Relaxed surfaces of Mg2ScCr3S8 (R-3m)

Miller indices refer to the conventional cell with roughly a = 7.3 Å, c = 17.9 Å. A slab's termination, or an adsorbate's site, needn't be the most stable one. Unless it was free, the lattice is the bulk crystal's, which may come from another functional.

A (0001) slab with H added as an adsorbate (12 Cr, 1 H, 8 Mg, 32 S and 4 Sc atoms, net moment 37 μB), relaxed in r2SCAN with the first 39 atoms held:
57
Lattice="7.2797 0 0 0 12.6087 0 0 0 26.8094" pbc="T T F"
Sc 0 12.582 6.633
S 3.64 4.456 7.62
S 2.005 7.29 7.684
S 5.275 7.29 7.684
S 1.774 1 7.75
S 5.506 1 7.75
S 0 4.187 7.841
S 0 10.558 7.794
S 3.64 10.531 7.896
Mg 0 8.134 8.578
Mg 3.64 2.385 8.678
Cr 1.862 5.3 8.961
Cr 5.418 5.3 8.961
Cr 3.64 8.357 9.014
Cr 0 2.178 9.111
Cr 1.864 11.519 9.153
Cr 5.415 11.519 9.153
S 0 0.014 10.324
S 3.64 6.296 10.279
S 1.753 3.18 10.464
S 5.527 3.18 10.464
S 0 6.247 10.498
S 1.9 9.525 10.521
S 5.379 9.525 10.521
S 3.64 12.487 10.5
Mg 3.64 2.074 11.644
Mg 0 8.43 11.668
Sc 0 4.292 12.109
Sc 3.64 10.418 12.2
Mg 3.64 6.28 12.641
Mg 0 0.028 12.665
S 0 2.224 13.81
S 1.739 5.185 13.788
S 5.54 5.185 13.788
S 3.64 8.463 13.811
S 1.887 11.53 13.845
S 5.392 11.53 13.845
S 3.64 2.088 13.985
S 0 8.415 14.03
Cr 1.784 3.155 15.218
Cr 5.515 3.18 15.188
Cr 0.044 6.295 15.228
Cr 3.634 12.55 15.246
Cr 1.762 9.43 15.338
Cr 5.468 9.517 15.261
Mg 3.386 6.388 15.64
Mg 0.022 12.374 15.625
S 0.005 4.211 16.43
S 5.505 7.374 16.417
S 3.636 10.498 16.477
S 5.47 1.127 16.602
S 3.691 4.144 16.593
S 1.829 1.078 16.661
S 1.561 7.43 16.65
S 7.232 10.267 16.659
Sc 3.643 2.077 17.697
H 5.778 7.525 17.722

A (0001) slab with H added as an adsorbate (12 Cr, 1 H, 8 Mg, 32 S and 4 Sc atoms, net moment 35 μB), relaxed in r2SCAN with the first 39 atoms held:
57
Lattice="7.2797 0 0 0 12.6087 0 0 0 26.8094" pbc="T T F"
Sc 0 12.582 6.633
S 3.64 4.456 7.62
S 2.005 7.29 7.684
S 5.275 7.29 7.684
S 1.774 1 7.75
S 5.506 1 7.75
S 0 4.187 7.841
S 0 10.558 7.794
S 3.64 10.531 7.896
Mg 0 8.134 8.578
Mg 3.64 2.385 8.678
Cr 1.862 5.3 8.961
Cr 5.418 5.3 8.961
Cr 3.64 8.357 9.014
Cr 0 2.178 9.111
Cr 1.864 11.519 9.153
Cr 5.415 11.519 9.153
S 0 0.014 10.324
S 3.64 6.296 10.279
S 1.753 3.18 10.464
S 5.527 3.18 10.464
S 0 6.247 10.498
S 1.9 9.525 10.521
S 5.379 9.525 10.521
S 3.64 12.487 10.5
Mg 3.64 2.074 11.644
Mg 0 8.43 11.668
Sc 0 4.292 12.109
Sc 3.64 10.418 12.2
Mg 3.64 6.28 12.641
Mg 0 0.028 12.665
S 0 2.224 13.81
S 1.739 5.185 13.788
S 5.54 5.185 13.788
S 3.64 8.463 13.811
S 1.887 11.53 13.845
S 5.392 11.53 13.845
S 3.64 2.088 13.985
S 0 8.415 14.03
Cr 1.793 3.167 15.193
Cr 5.486 3.166 15.193
Cr 3.64 12.58 15.218
Cr 0 6.341 15.301
Cr 1.783 9.411 15.342
Cr 5.496 9.411 15.342
Mg 3.641 6.392 15.705
Mg -0.001 12.442 15.699
S 0 4.197 16.419
S 3.64 10.492 16.423
S 3.64 4.097 16.532
S 1.664 7.415 16.541
S 5.616 7.415 16.543
S 1.901 1.107 16.552
S 5.377 1.107 16.552
S 0 10.27 16.618
Sc 3.639 2.108 17.96
H 3.638 2.117 19.764

A (0001) slab with H added as an adsorbate (12 Cr, 1 H, 8 Mg, 32 S and 4 Sc atoms, net moment 37 μB), relaxed in r2SCAN with the first 39 atoms held:
57
Lattice="7.2797 0 0 0 12.6087 0 0 0 26.8094" pbc="T T F"
Sc 0 12.582 6.633
S 3.64 4.456 7.62
S 2.005 7.29 7.684
S 5.275 7.29 7.684
S 1.774 1 7.75
S 5.506 1 7.75
S 0 4.187 7.841
S 0 10.558 7.794
S 3.64 10.531 7.896
Mg 0 8.134 8.578
Mg 3.64 2.385 8.678
Cr 1.862 5.3 8.961
Cr 5.418 5.3 8.961
Cr 3.64 8.357 9.014
Cr 0 2.178 9.111
Cr 1.864 11.519 9.153
Cr 5.415 11.519 9.153
S 0 0.014 10.324
S 3.64 6.296 10.279
S 1.753 3.18 10.464
S 5.527 3.18 10.464
S 0 6.247 10.498
S 1.9 9.525 10.521
S 5.379 9.525 10.521
S 3.64 12.487 10.5
Mg 3.64 2.074 11.644
Mg 0 8.43 11.668
Sc 0 4.292 12.109
Sc 3.64 10.418 12.2
Mg 3.64 6.28 12.641
Mg 0 0.028 12.665
S 0 2.224 13.81
S 1.739 5.185 13.788
S 5.54 5.185 13.788
S 3.64 8.463 13.811
S 1.887 11.53 13.845
S 5.392 11.53 13.845
S 3.64 2.088 13.985
S 0 8.415 14.03
Cr 1.875 3.161 15.167
Cr 5.396 3.167 15.178
Cr 3.639 12.524 15.227
Cr 0.003 6.439 15.28
Cr 1.785 9.439 15.34
Cr 5.494 9.437 15.343
Mg 7.275 12.362 15.603
Mg 3.638 6.551 15.709
S 0.011 4.249 16.359
S 3.64 10.516 16.485
S 1.828 1.125 16.6
S 5.441 1.128 16.602
S 3.613 4.167 16.639
S 1.644 7.443 16.621
S 5.636 7.437 16.621
S 0.001 10.286 16.673
Sc 3.631 2.084 17.714
H 0.057 4.314 17.703

A (0001) slab (12 Cr, 8 Mg, 32 S and 4 Sc atoms, net moment 36 μB), relaxed in r2SCAN with the first 39 atoms held:
56
Lattice="7.2797 0 0 0 12.6087 0 0 0 26.8094" pbc="T T F"
Sc 0 12.582 6.633
S 3.64 4.456 7.62
S 2.005 7.29 7.684
S 5.275 7.29 7.684
S 1.774 1 7.75
S 5.506 1 7.75
S 0 4.187 7.841
S 0 10.558 7.794
S 3.64 10.531 7.896
Mg 0 8.134 8.578
Mg 3.64 2.385 8.678
Cr 1.862 5.3 8.961
Cr 5.418 5.3 8.961
Cr 3.64 8.357 9.014
Cr 0 2.178 9.111
Cr 1.864 11.519 9.153
Cr 5.415 11.519 9.153
S 0 0.014 10.324
S 3.64 6.296 10.279
S 1.753 3.18 10.464
S 5.527 3.18 10.464
S 0 6.247 10.498
S 1.9 9.525 10.521
S 5.379 9.525 10.521
S 3.64 12.487 10.5
Mg 3.64 2.074 11.644
Mg 0 8.43 11.668
Sc 0 4.292 12.109
Sc 3.64 10.418 12.2
Mg 3.64 6.28 12.641
Mg 0 0.028 12.665
S 0 2.224 13.81
S 1.739 5.185 13.788
S 5.54 5.185 13.788
S 3.64 8.463 13.811
S 1.887 11.53 13.845
S 5.392 11.53 13.845
S 3.64 2.088 13.985
S 0 8.415 14.03
Cr 1.774 3.191 15.156
Cr 5.503 3.191 15.157
Cr 3.64 12.532 15.198
Cr -0.001 6.353 15.294
Cr 1.779 9.41 15.35
Cr 5.503 9.409 15.351
Mg 7.277 12.32 15.629
Mg 3.639 6.578 15.724
S 7.279 4.18 16.413
S 3.636 4.152 16.516
S 3.639 10.524 16.47
S 1.862 1.102 16.557
S 5.411 1.101 16.558
S 1.635 7.42 16.626
S 5.644 7.418 16.626
S 0.003 10.252 16.693
Sc 3.637 2.127 17.674

A (0001) slab (12 Cr, 8 Mg, 32 S and 4 Sc atoms, net moment 36 μB), relaxed in HSE06+D4 with the first 39 atoms held:
56
Lattice="7.2797 0 0 0 12.6087 0 0 0 26.8094" pbc="T T F"
Sc 0 12.582 6.633
S 3.64 4.456 7.62
S 2.005 7.29 7.684
S 5.275 7.29 7.684
S 1.774 1 7.75
S 5.506 1 7.75
S 0 4.187 7.841
S 0 10.558 7.794
S 3.64 10.531 7.896
Mg 0 8.134 8.578
Mg 3.64 2.385 8.678
Cr 1.862 5.3 8.961
Cr 5.418 5.3 8.961
Cr 3.64 8.357 9.014
Cr 0 2.178 9.111
Cr 1.864 11.519 9.153
Cr 5.415 11.519 9.153
S 0 0.014 10.324
S 3.64 6.296 10.279
S 1.753 3.18 10.464
S 5.527 3.18 10.464
S 0 6.247 10.498
S 1.9 9.525 10.521
S 5.379 9.525 10.521
S 3.64 12.487 10.5
Mg 3.64 2.074 11.644
Mg 0 8.43 11.668
Sc 0 4.292 12.109
Sc 3.64 10.418 12.2
Mg 3.64 6.28 12.641
Mg 0 0.028 12.665
S 0 2.224 13.81
S 1.739 5.185 13.788
S 5.54 5.185 13.788
S 3.64 8.463 13.811
S 1.887 11.53 13.845
S 5.392 11.53 13.845
S 3.64 2.088 13.985
S 0 8.415 14.03
Cr 1.775 3.189 15.13
Cr 5.505 3.189 15.13
Cr 3.64 12.534 15.172
Cr 0 6.348 15.258
Cr 1.779 9.411 15.314
Cr 5.501 9.411 15.314
Mg 0 12.324 15.627
Mg 3.64 6.581 15.736
S 0 4.17 16.375
S 3.64 10.527 16.429
S 1.87 1.103 16.523
S 5.409 1.103 16.523
S 3.64 4.146 16.476
S 1.629 7.42 16.584
S 5.651 7.42 16.584
S 0 10.25 16.65
Sc 3.64 2.127 17.629

A (0001) slab with H added as an adsorbate (12 Cr, 1 H, 8 Mg, 32 S and 4 Sc atoms, net moment 37 μB), relaxed in HSE06+D4 with the first 39 atoms held:
57
Lattice="7.2797 0 0 0 12.6087 0 0 0 26.8094" pbc="T T F"
Sc 0 12.582 6.633
S 3.64 4.456 7.62
S 2.005 7.29 7.684
S 5.275 7.29 7.684
S 1.774 1 7.75
S 5.506 1 7.75
S 0 4.187 7.841
S 0 10.558 7.794
S 3.64 10.531 7.896
Mg 0 8.134 8.578
Mg 3.64 2.385 8.678
Cr 1.862 5.3 8.961
Cr 5.418 5.3 8.961
Cr 3.64 8.357 9.014
Cr 0 2.178 9.111
Cr 1.864 11.519 9.153
Cr 5.415 11.519 9.153
S 0 0.014 10.324
S 3.64 6.296 10.279
S 1.753 3.18 10.464
S 5.527 3.18 10.464
S 0 6.247 10.498
S 1.9 9.525 10.521
S 5.379 9.525 10.521
S 3.64 12.487 10.5
Mg 3.64 2.074 11.644
Mg 0 8.43 11.668
Sc 0 4.292 12.109
Sc 3.64 10.418 12.2
Mg 3.64 6.28 12.641
Mg 0 0.028 12.665
S 0 2.224 13.81
S 1.739 5.185 13.788
S 5.54 5.185 13.788
S 3.64 8.463 13.811
S 1.887 11.53 13.845
S 5.392 11.53 13.845
S 3.64 2.088 13.985
S 0 8.415 14.03
Cr 1.741 3.172 15.161
Cr 7.239 6.281 15.201
Cr 1.808 9.501 15.219
Cr 3.624 12.541 15.193
Cr 5.461 3.13 15.259
Cr 5.51 9.414 15.3
Mg 3.925 6.301 15.643
Mg 7.195 12.393 15.629
S 0 4.207 16.417
S 1.8 7.363 16.356
S 3.626 10.498 16.415
S 1.826 1.074 16.497
S 5.72 7.427 16.608
S 0.044 10.263 16.6
S 5.323 0.908 16.717
S 3.442 4.153 16.686
Sc 3.58 2.075 17.669
H 1.537 7.507 17.663
